Relaxed crystal structures

AgCrP2Se6 (C2), relaxed in r2SCAN+rVV10:
{"group": "C2", "cell": {"a": 6.32, "b": 10.955, "c": 7.023, "beta": 106.64}, "sites": [["Ag", "2a", 0, 0, 0], ["Cr", "2a", 0, 0.6656, 0], ["P", "4c", 0.0521, 0.3329, 0.1639], ["Se", "4c", 0.2192, 0.5093, 0.2534], ["Se", "4c", 0.2257, 0.6744, 0.7499], ["Se", "4c", 0.2443, 0.8143, 0.2503]]}

AgCrOF2 (I4/mcm), relaxed in r2SCAN+rVV10:
{"group": "I4/mcm", "cell": {"a": 5.464, "c": 7.642}, "sites": [["Ag", "4b", 0, 0.5, 0.25], ["Cr", "4c", 0, 0, 0], ["O", "4a", 0, 0, 0.25], ["F", "8h", 0.2152, 0.7152, 0]]}

Ag4Fe2Cr2O11 (P321), relaxed in r2SCAN+rVV10:
{"group": "P321", "cell": {"a": 5.63, "c": 12.16}, "sites": [["Ag", "1a", 0, 0, 0], ["Ag", "1b", 0, 0, 0.5], ["Ag", "2d", "2/3", "1/3", 0.1009], ["Fe", "2d", "1/3", "2/3", 0.455], ["Cr", "2d", "1/3", "2/3", 0.1626], ["O", "2d", "1/3", "2/3", 0.298], ["O", "3f", 0.392, 0, 0.5], ["O", "6g", 0.2947, 0.3742, 0.1153]]}

AgMnCrO5 (C2/c), relaxed in r2SCAN+rVV10:
{"group": "C2/c", "cell": {"a": 6.545, "b": 8.855, "c": 6.94, "beta": 112.44}, "sites": [["Ag", "4e", 0, 0.1767, 0.25], ["Mn", "4b", 0.5, 0, 0.5], ["Cr", "4e", 0, 0.1835, 0.75], ["O", "4e", 0.5, 0.0711, 0.75], ["O", "8f", 0.1879, 0.075, 0.9258], ["O", "8f", 0.3817, 0.2018, 0.3698]]}

Ag2CrO2 (P-3m1), relaxed in r2SCAN+rVV10:
{"group": "P-3m1", "cell": {"a": 2.928, "c": 8.655}, "sites": [["Cr", "1a", 0, 0, 0], ["O", "2d", "1/3", "2/3", 0.1152], ["Ag", "2d", "1/3", "2/3", 0.3698]]}
